Relaxed surfaces of Ni2Sb (P4/nmm)

Miller indices refer to the conventional cell with roughly a = 3.9 Å, c = 5.8 Å. A slab's termination, or an adsorbate's site, needn't be the most stable one. Unless it was free, the lattice is the bulk crystal's, which may come from another functional.

A (001) slab (8 Ni and 4 Sb atoms), relaxed in RPBE:
12
Lattice="3.8508 0 0 0 3.8508 0 0 0 24.0485" pbc="T T F"
Sb 0 1.925 7.075
Ni 1.925 0 7.327
Ni 0 0 8.963
Ni 1.925 1.925 8.963
Ni 0 1.925 10.664
Sb 1.925 0 10.792
Sb 0 1.925 13.257
Ni 1.925 0 13.384
Ni 0 0 15.085
Ni 1.925 1.925 15.085
Ni 0 1.925 16.722
Sb 1.925 0 16.973

A (001) slab with H added as an adsorbate (1 H, 16 Ni and 8 Sb atoms), relaxed in RPBE with the first 16 atoms held:
25
Lattice="3.8508 3.8508 0 -3.8508 3.8508 0 0 0 24.0485" pbc="T T F"
Sb 0 1.925 5.825
Sb 0 5.776 5.825
Ni -1.925 3.851 6.077
Ni 1.925 3.851 6.077
Ni 0 0 7.713
Ni -1.925 1.925 7.713
Ni 1.925 1.925 7.713
Ni 0 3.851 7.713
Ni 0 1.925 9.414
Ni 0 5.776 9.414
Sb -1.925 3.851 9.542
Sb 1.925 3.851 9.542
Sb 0 1.925 12.007
Sb 0 5.776 12.007
Ni -1.925 3.851 12.134
Ni 1.925 3.851 12.134
Ni 0 0.019 13.835
Ni -1.907 1.925 13.835
Ni 1.907 1.925 13.835
Ni 0 3.832 13.835
Ni 0 5.776 15.423
Ni 0 1.925 15.647
Sb -1.925 3.851 15.731
Sb 1.925 3.851 15.731
H 0 1.925 17.151

A (001) slab with CO added as an adsorbate (1 C, 16 Ni, 1 O and 8 Sb atoms), relaxed in RPBE with the first 16 atoms held:
26
Lattice="3.8508 3.8508 0 -3.8508 3.8508 0 0 0 24.0485" pbc="T T F"
Sb 0 1.925 5.825
Sb 0 5.776 5.825
Ni -1.925 3.851 6.077
Ni 1.925 3.851 6.077
Ni 0 0 7.713
Ni -1.925 1.925 7.713
Ni 1.925 1.925 7.713
Ni 0 3.851 7.713
Ni 0 1.925 9.414
Ni 0 5.776 9.414
Sb -1.925 3.851 9.542
Sb 1.925 3.851 9.542
Sb 0 1.925 12.007
Sb 0 5.776 12.007
Ni -1.925 3.851 12.134
Ni 1.925 3.851 12.134
Ni 0 0.035 13.842
Ni -1.89 1.925 13.842
Ni 1.891 1.925 13.842
Ni 0 3.816 13.842
Ni 0.001 5.776 15.428
Sb -1.925 3.85 15.659
Sb 1.926 3.851 15.659
Ni 0.001 1.925 15.828
C 0.004 1.925 17.61
O 0.007 1.924 18.768

A (001) slab (16 Ni and 8 Sb atoms), relaxed in RPBE with the first 16 atoms held:
24
Lattice="3.8508 3.8508 0 -3.8508 3.8508 0 0 0 24.0485" pbc="T T F"
Sb 0 1.925 5.825
Sb 0 5.776 5.825
Ni -1.925 3.851 6.077
Ni 1.925 3.851 6.077
Ni 0 0 7.713
Ni -1.925 1.925 7.713
Ni 1.925 1.925 7.713
Ni 0 3.851 7.713
Ni 0 1.925 9.414
Ni 0 5.776 9.414
Sb -1.925 3.851 9.542
Sb 1.925 3.851 9.542
Sb 0 1.925 12.007
Sb 0 5.776 12.007
Ni -1.925 3.851 12.134
Ni 1.925 3.851 12.134
Ni 0 0.002 13.831
Ni -1.923 1.925 13.831
Ni 1.924 1.925 13.831
Ni 0 3.849 13.831
Ni 0.001 1.925 15.479
Ni 0.001 5.776 15.463
Sb -1.925 3.85 15.724
Sb 1.926 3.851 15.724
